Relaxed surfaces of Ni2TeCl2O3 (P21/m)

Miller indices refer to the conventional cell with roughly a = 5.0 Å, b = 6.7 Å, c = 8.0 Å, beta = 106.1°. A slab's termination, or an adsorbate's site, needn't be the most stable one. Unless it was free, the lattice is the bulk crystal's, which may come from another functional.

A (001) slab (16 Cl, 16 Ni, 24 O and 8 Te atoms), relaxed in r2SCAN+rVV10+U:
64
Lattice="6.6505 0 0 0 10.049 0 0 0 29.6629" pbc="T T F"
Cl 1.663 0.357 7.106
Cl 1.663 5.382 7.106
Te 4.988 4.687 8.982
Te 4.988 9.712 8.982
Ni 1.663 0.462 9.32
Ni 1.663 5.486 9.32
Cl 1.663 3.075 9.395
Cl 1.663 8.099 9.395
O 3.619 0.73 9.64
O 6.357 0.73 9.64
O 3.619 5.754 9.64
O 6.357 5.754 9.64
O 4.988 3.399 10.419
O 4.988 8.423 10.418
Ni 0.022 2.229 10.952
Ni 3.303 2.229 10.952
Ni 0.022 7.253 10.952
Ni 3.303 7.253 10.952
O 1.663 1.061 11.481
O 1.663 6.085 11.48
O 0.268 3.777 12.211
O 3.057 3.777 12.211
O 0.268 8.801 12.211
O 3.057 8.801 12.211
Cl 4.988 1.408 12.526
Ni 4.988 4.015 12.519
Cl 4.988 6.432 12.525
Ni 4.988 9.039 12.519
Te 1.663 4.783 12.939
Te 1.663 9.807 12.939
Cl 1.663 2.515 14.843
Cl 4.988 4.164 14.82
Cl 1.663 7.539 14.843
Cl 4.988 9.189 14.82
Te 4.988 1.896 16.724
Te 4.988 6.921 16.724
Cl 1.663 0.247 17.137
Ni 1.663 2.664 17.144
Cl 1.663 5.271 17.137
Ni 1.663 7.688 17.144
O 3.593 2.902 17.452
O 6.382 2.902 17.452
O 3.593 7.926 17.452
O 6.382 7.926 17.452
O 4.988 0.594 18.182
O 4.988 5.618 18.182
Ni 3.347 4.45 18.711
Ni 6.628 4.45 18.711
Ni 3.347 9.475 18.711
Ni 6.629 9.475 18.711
O 1.663 3.28 19.244
O 1.663 8.305 19.244
O 0.294 0.925 20.023
O 3.031 0.925 20.023
O 0.294 5.949 20.023
O 3.031 5.949 20.023
Ni 4.988 1.193 20.343
Cl 4.988 3.604 20.268
Ni 4.988 6.217 20.343
Cl 4.988 8.629 20.268
Te 1.663 1.992 20.681
Te 1.663 7.016 20.681
Cl 4.988 1.297 22.557
Cl 4.988 6.322 22.557
